Relaxed surfaces of Cu2HfTe3 (C2/m)

Miller indices refer to the conventional cell with roughly a = 20.2 Å, b = 4.0 Å, c = 7.2 Å, beta = 96.0°. A slab's termination, or an adsorbate's site, needn't be the most stable one. Unless it was free, the lattice is the bulk crystal's, which may come from another functional.

A (20-1) slab (8 Cu, 4 Hf and 12 Te atoms), relaxed in r2SCAN+rVV10:
24
Lattice="4.0516 0 0 2.0258 11.5449 0 0 0 25.5911" pbc="T T F"
Te 2.026 7.216 7.48
Te 2.026 3.229 7.857
Hf 4.052 5.364 8.286
Te 4.052 10.617 8.364
Cu 2.026 9.252 9.27
Cu 2.026 1.355 9.643
Cu 4.052 3.022 9.718
Cu 2.026 6.671 10.018
Te 4.052 5.335 10.972
Hf 4.052 10.481 11.103
Te 4.052 1.137 11.441
Te 2.026 8.615 11.781
Te 2.026 3.642 13.81
Te 4.052 11.12 14.15
Hf 4.052 1.776 14.488
Te 4.052 6.922 14.619
Cu 2.026 5.586 15.573
Cu 4.052 9.235 15.873
Cu 2.026 10.902 15.948
Cu 2.026 3.005 16.321
Te 4.052 1.64 17.227
Hf 4.052 6.893 17.306
Te 2.026 9.028 17.734
Te 2.026 5.041 18.111

A (100) slab (8 Cu, 4 Hf and 12 Te atoms), relaxed in r2SCAN+rVV10:
24
Lattice="4.0516 0 0 0 7.2442 0 0 0 33.0808" pbc="T T F"
Cu 0 1.006 7.876
Te 0 5.739 8.078
Te 2.026 2.445 8.199
Hf 2.026 7.126 9.449
Cu 2.026 2.426 10.805
Te 0 0.829 11.524
Te 2.026 4.918 11.552
Cu 0 3.31 12.258
Hf 0 5.808 13.614
Te 2.026 0.066 14.922
Te 0 3.364 14.86
Cu 2.026 4.82 15.571
Cu 2.026 6.689 17.51
Te 0 0.901 18.22
Te 2.026 4.199 18.158
Hf 0 5.701 19.466
Cu 0 0.955 20.823
Te 2.026 6.591 21.529
Te 0 3.436 21.557
Cu 2.026 1.839 22.276
Hf 2.026 4.383 23.632
Te 2.026 1.82 24.882
Te 0 5.77 25.003
Cu 0 3.259 25.205

A (40-3) slab (20 Cu, 10 Hf and 30 Te atoms), relaxed in r2SCAN+rVV10:
60
Lattice="4.0516 0 0 2.0258 31.6532 0 0 0 28.1381" pbc="T T F"
Te 2.026 28.188 7.483
Te 2.026 0.048 7.687
Te 2.026 24.352 8.642
Hf 4.052 26.53 8.634
Cu 2.026 2.38 8.737
Cu 2.026 30.552 8.844
Te 4.052 16.877 9.811
Te 2.026 20.389 9.989
Cu 2.026 28.147 10.074
Te 4.052 2.766 10.232
Hf 2.026 0.437 10.454
Cu 4.052 24.52 10.503
Cu 2.026 22.884 10.776
Te 4.052 13.051 11.008
Hf 2.026 15.226 10.978
Cu 4.052 19.236 11.151
Te 4.052 27.033 11.274
Te 2.026 30.39 11.433
Te 2.026 5.714 12.057
Te 4.052 9.118 12.363
Cu 4.052 16.866 12.405
Te 4.052 23.04 12.584
Hf 2.026 20.816 12.698
Cu 2.026 13.229 12.863
Hf 4.052 3.976 13.05
Te 2.026 1.735 13.208
Cu 4.052 11.597 13.165
Cu 2.026 7.959 13.513
Te 2.026 15.757 13.61
Te 4.052 19.129 13.74
Te 2.026 25.983 14.398
Te 4.052 29.355 14.528
Cu 2.026 5.5 14.625
Te 2.026 11.723 14.93
Cu 4.052 1.861 14.973
Hf 4.052 9.482 15.088
Cu 2.026 0.229 15.275
Hf 4.052 24.295 15.44
Te 2.026 22.071 15.555
Cu 2.026 28.245 15.733
Te 4.052 4.341 15.775
Te 2.026 7.744 16.081
Te 4.052 14.721 16.705
Te 2.026 18.078 16.864
Cu 2.026 25.875 16.987
Te 4.052 0.408 17.13
Hf 4.052 29.886 17.16
Cu 4.052 22.228 17.362
Cu 2.026 20.592 17.635
Hf 2.026 13.021 17.684
Te 4.052 10.692 17.906
Cu 4.052 16.964 18.064
Te 4.052 24.722 18.149
Te 2.026 28.234 18.327
Cu 4.052 14.56 19.294
Cu 2.026 11.078 19.401
Hf 2.026 18.582 19.504
Te 4.052 20.76 19.496
Te 2.026 13.41 20.451
Te 4.052 16.924 20.655

A (40-1) slab (12 Cu, 6 Hf and 18 Te atoms), relaxed in r2SCAN+rVV10:
36
Lattice="4.0516 0 0 2.0258 16.4055 0 0 0 28.5168" pbc="T T F"
Te 2.026 8.803 7.451
Cu 4.052 7.439 8.044
Te 2.026 12.749 8.607
Cu 2.026 10.329 9.566
Te 4.052 5.531 9.706
Te 4.052 0.173 9.772
Hf 4.052 14.557 9.808
Hf 2.026 7.466 9.97
Cu 4.052 11.84 10.236
Te 4.052 9.432 11.099
Te 2.026 2.926 11.895
Cu 2.026 15.094 11.908
Cu 4.052 1.331 12.216
Te 4.052 13.499 12.277
Te 2.026 6.95 13.009
Cu 2.026 4.545 13.936
Hf 4.052 8.894 14.133
Te 2.026 10.874 14.224
Te 2.026 16.197 14.293
Hf 2.026 1.771 14.384
Cu 4.052 6.121 14.581
Te 4.052 3.715 15.508
Te 4.052 13.572 16.24
Cu 2.026 9.334 16.301
Te 4.052 7.74 16.622
Cu 2.026 11.977 16.609
Te 2.026 1.234 17.418
Cu 4.052 15.231 18.281
Hf 4.052 3.2 18.547
Te 2.026 10.492 18.745
Hf 4.052 12.514 18.709
Te 2.026 5.134 18.811
Cu 4.052 0.337 18.951
Te 2.026 14.322 19.91
Cu 2.026 3.227 20.473
Te 4.052 1.863 21.066

A (10-1) slab (12 Cu, 6 Hf and 18 Te atoms), relaxed in r2SCAN+rVV10:
36
Lattice="4.0516 0 0 0 20.4663 0 0 0 29.345" pbc="T T F"
Te 0 17.181 7.21
Hf 2.026 15.802 8.615
Te 0 13.674 9.091
Cu 0 17.334 9.763
Te 0 10.048 10.945
Cu 2.026 14.22 10.886
Te 2.026 6.621 11.169
Te 2.026 16.855 11.189
Cu 0 12.616 11.428
Cu 2.026 9.071 12.254
Hf 0 5.108 12.491
Te 2.026 2.955 12.619
Te 2.026 13.001 13.146
Hf 0 10.8 13.579
Cu 2.026 6.849 13.77
Te 2.026 19.572 14.262
Cu 0 3.268 14.511
Te 0 16.159 14.509
Cu 2.026 1.681 14.834
Te 2.026 9.257 14.836
Te 0 5.844 15.083
Cu 0 18.567 15.575
Hf 2.026 14.616 15.766
Te 0 12.415 16.199
Te 0 1.995 16.726
Hf 2.026 20.308 16.854
Cu 0 16.345 17.091
Cu 2.026 12.799 17.917
Te 0 8.56 18.156
Te 0 18.795 18.176
Te 2.026 15.368 18.4
Cu 0 11.195 18.459
Cu 2.026 8.082 19.582
Te 2.026 11.742 20.254
Hf 0 9.614 20.73
Te 2.026 8.235 22.135

A (60-1) slab (16 Cu, 8 Hf and 24 Te atoms), relaxed in r2SCAN+rVV10:
48
Lattice="4.0516 0 0 2.0258 22.5821 0 0 0 30.1649" pbc="T T F"
Te 2.026 16.06 7.475
Cu 4.052 14.608 7.785
Te 4.052 12.406 9.028
Te 2.026 19.692 9.392
Hf 2.026 14.245 9.678
Cu 2.026 17.13 9.852
Te 2.026 9.426 10.666
Cu 4.052 18.476 10.809
Hf 4.052 21.223 10.93
Cu 4.052 7.99 11.019
Te 4.052 15.943 11.175
Te 4.052 0.63 11.295
Te 4.052 5.821 12.308
Te 2.026 13.115 12.553
Hf 2.026 7.673 12.923
Cu 2.026 10.558 13.008
Te 4.052 19.696 13.139
Cu 2.026 21.333 13.094
Cu 4.052 1.28 13.921
Te 2.026 2.905 13.921
Cu 4.052 11.989 13.924
Hf 4.052 14.802 14.032
Te 4.052 9.444 14.365
Te 2.026 16.728 14.514
Te 2.026 21.942 15.651
Te 2.026 6.644 15.8
Hf 2.026 1.286 16.133
Cu 2.026 4.099 16.241
Te 4.052 13.183 16.244
Cu 2.026 14.808 16.244
Te 4.052 18.974 17.026
Cu 2.026 17.338 17.071
Cu 4.052 5.531 17.157
Hf 4.052 8.415 17.242
Te 4.052 2.973 17.612
Te 2.026 10.267 17.857
Te 2.026 15.459 18.87
Te 2.026 0.146 18.99
Cu 2.026 8.098 19.146
Hf 4.052 17.447 19.235
Cu 4.052 20.195 19.356
Te 4.052 6.662 19.498
Cu 2.026 21.541 20.313
Hf 4.052 1.843 20.487
Te 2.026 18.978 20.773
Te 2.026 3.683 21.137
Cu 2.026 1.48 22.38
Te 4.052 0.029 22.69

A (001) slab (8 Cu, 4 Hf and 12 Te atoms), relaxed in r2SCAN+rVV10:
24
Lattice="4.0516 0 0 2.0258 10.1188 0 0 0 28.2561" pbc="T T F"
Cu 2.026 4.932 7.819
Te 2.026 2.392 7.91
Te 4.052 5.924 8.979
Te 2.026 9.345 9.208
Cu 4.052 1.893 9.462
Hf 2.026 3.948 10.236
Hf 4.052 8.257 10.89
Cu 4.052 0.208 11.584
Te 4.052 2.847 11.863
Te 2.026 6.354 12.109
Te 4.052 9.852 13.133
Cu 4.052 7.293 13.574
Cu 2.026 6.025 14.682
Te 2.026 3.466 15.124
Te 4.052 6.964 16.148
Te 4.052 0.352 16.393
Cu 4.052 2.992 16.672
Hf 2.026 5.061 17.366
Hf 4.052 9.37 18.02
Cu 4.052 1.306 18.795
Te 4.052 3.973 19.048
Te 2.026 7.394 19.277
Te 2.026 0.807 20.346
Cu 4.052 8.386 20.437

A (512) slab (20 Cu, 10 Hf and 30 Te atoms), relaxed in r2SCAN+rVV10:
60
Lattice="10.8693 0 0 -4.3108 12.7268 0 0 0 25.441" pbc="T T F"
Te -0.441 11.372 7.496
Te 4.852 2.558 7.931
Te 5.181 6.476 8.034
Hf 6.142 0.005 8.43
Te 3.68 10.695 8.463
Te 8.4 1.931 8.628
Cu 2.424 2.792 8.76
Cu 1.271 10.015 8.828
Hf 6.876 4.516 8.93
Cu 7.366 7.268 8.895
Cu -0.011 1.735 8.965
Te -1.534 5.729 9.149
Te 7.264 9.72 9.593
Te 2.213 4.918 10.194
Hf -1.086 10.814 10.178
Te 1.828 0.773 10.288
Cu 3.645 12.344 10.444
Cu 4.677 5.722 10.477
Cu -1.863 7.987 10.582
Te 0.598 8.695 10.862
Cu 9.516 1.467 10.993
Hf 3.926 2.869 10.97
Te 5.376 0.196 11.119
Te 6.356 4.11 11.64
Te 4.335 8.043 11.737
Hf 6.887 9.178 12.367
Te 5.32 11.917 12.355
Te -0.809 3.415 12.5
Cu 0.56 10.703 12.494
Cu 1.713 4.025 12.56
Cu 5.958 6.416 12.881
Te 8.48 7.027 12.941
Cu 2.8 12.465 12.947
Hf 0.784 1.263 13.074
Te -1.96 11.251 13.086
Te 3.336 2.398 13.704
Te 1.315 6.331 13.801
Te 2.295 10.245 14.322
Cu -1.846 8.975 14.448
Hf 3.744 7.573 14.471
Te 7.073 1.746 14.579
Cu 9.534 2.454 14.859
Cu 2.994 4.719 14.964
Cu -0.285 10.824 14.997
Te 5.458 5.524 15.247
Te 5.843 9.668 15.153
Hf 4.446 12.354 15.263
Te 0.407 0.722 15.848
Te 9.205 4.713 16.292
Cu 0.305 3.173 16.546
Hf 0.795 5.925 16.511
Cu 7.682 8.706 16.476
Cu 6.4 0.426 16.613
Cu 5.247 7.65 16.681
Te -0.73 8.51 16.813
Hf 1.529 10.437 17.011
Te -0.32 12.473 16.978
Te 2.49 3.966 17.407
Te 2.819 7.884 17.51
Te 3.801 11.796 17.945

A (510) slab (16 Cu, 8 Hf and 24 Te atoms), relaxed in r2SCAN+rVV10:
48
Lattice="7.2442 0 0 -1.4897 14.2396 0 0 0 26.8523" pbc="T T F"
Te 0.667 8.413 7.276
Te -0.83 11.961 8.289
Cu -0.445 6.615 8.663
Hf 5.711 9.185 8.701
Te 4.254 6.777 8.852
Te -0.03 1.525 9.249
Cu 1.465 12.349 9.318
Cu 0.953 9.924 9.353
Te 3.363 10.623 9.793
Hf 4.46 13.444 9.99
Cu 5.008 1.851 10.323
Te 0.932 5.309 10.315
Te 3.36 0.068 10.795
Cu 6.724 3.377 11.197
Hf 5.68 6.17 11.21
Te -0.623 9.093 11.387
Te 4.179 3.838 11.71
Cu 1.868 9.641 11.793
Cu 0.975 7.092 12.192
Te 5.84 12.921 12.338
Te 3.44 7.681 12.727
Cu 3.329 13.355 12.74
Hf 4.321 10.556 12.789
Te 0.886 2.468 13.169
Te 1.889 11.431 13.684
Cu 6.691 0.544 14.113
Hf 5.699 3.343 14.063
Te 6.579 6.218 14.126
Te 4.18 0.978 14.514
Cu 1.8 6.807 14.66
Cu 0.907 4.258 15.059
Te 5.84 10.06 15.143
Te 3.398 4.806 15.465
Hf 4.339 7.729 15.643
Cu 3.295 10.521 15.655
Te -0.585 13.831 16.057
Te 1.843 8.59 16.537
Cu 5.012 12.048 16.529
Hf 5.56 0.455 16.863
Te 6.656 3.275 17.059
Cu 1.311 1.55 17.534
Cu 1.822 3.975 17.499
Te 2.805 12.373 17.603
Te 5.766 7.122 18
Hf 4.309 4.714 18.152
Cu 3.22 7.284 18.189
Te 3.606 1.938 18.563
Te 2.108 5.486 19.576

A (021) slab (24 Cu, 12 Hf and 36 Te atoms), relaxed in r2SCAN+rVV10:
72
Lattice="11.7213 0 0 3.9079 12.8562 0 0 0 26.404" pbc="T T F"
Te 8.995 0.869 7.404
Te 2.71 4.981 7.679
Te 8.218 8.726 7.791
Cu 6.294 7.174 8.381
Te 6.051 12.787 8.361
Te 6.782 4.647 8.462
Te 12.166 8.708 8.505
Hf 12.496 11.491 8.849
Hf 2.184 2.591 8.926
Cu 8.509 6.48 8.988
Cu 2.244 7.018 9.29
Cu 7.42 1.289 9.379
Te 4.429 8.392 9.453
Cu 4.194 0.62 9.635
Hf 4.601 5.629 9.884
Cu 9.793 1.077 10.024
Te 10.01 11.83 9.965
Te 11.49 3.055 10.114
Hf 9.62 8.809 10.134
Cu 0.662 0.63 10.504
Te 14.384 11.599 10.84
Te 4.061 2.84 10.929
Cu 12.05 7.555 10.918
Te 9.845 6.187 11.046
Cu 5.863 1.114 11.544
Te 8.097 2.439 11.622
Te 2.091 5.805 11.729
Te 7.377 9.838 11.72
Cu 5.428 8.022 11.846
Hf 12.112 12.579 12.323
Te 6.149 5.605 12.385
Cu 8.015 7.455 12.371
Hf 1.377 2.906 12.516
Te 11.44 9.61 12.58
Te 1.563 0.186 12.912
Cu 3.781 1.461 13.216
Cu 13.304 7.947 13.188
Te 3.801 9.222 13.492
Te 9.553 12.654 13.824
Hf 3.987 6.502 13.888
Cu 9.07 1.952 14.033
Te 10.936 3.802 14.019
Hf 8.881 9.685 14.081
Cu 11.657 1.385 14.558
Te 3.273 3.603 14.675
Te 13.616 12.425 14.684
Te 8.988 6.969 14.782
Cu 11.223 8.294 14.86
Te 7.24 3.221 15.358
Cu 5.035 1.853 15.486
Te 13.024 6.568 15.475
Te 6.609 10.665 15.564
Cu 4.702 8.778 15.9
Hf 7.466 0.598 16.27
Te 5.595 6.353 16.29
Cu 7.292 8.33 16.38
Te 10.983 10.434 16.439
Hf 12.484 3.778 16.52
Cu 12.891 8.787 16.769
Te 0.935 1.016 16.951
Cu 9.666 8.119 17.025
Cu 3.12 2.39 17.114
Cu 8.576 2.927 17.416
Hf 3.18 6.817 17.478
Hf 8.497 10.773 17.555
Te 4.919 0.699 17.899
Te 10.303 4.761 17.942
Cu 10.791 2.234 18.023
Te 3.221 9.477 18.043
Te 8.868 0.682 18.613
Te 2.654 4.426 18.725
Te 8.09 8.539 19
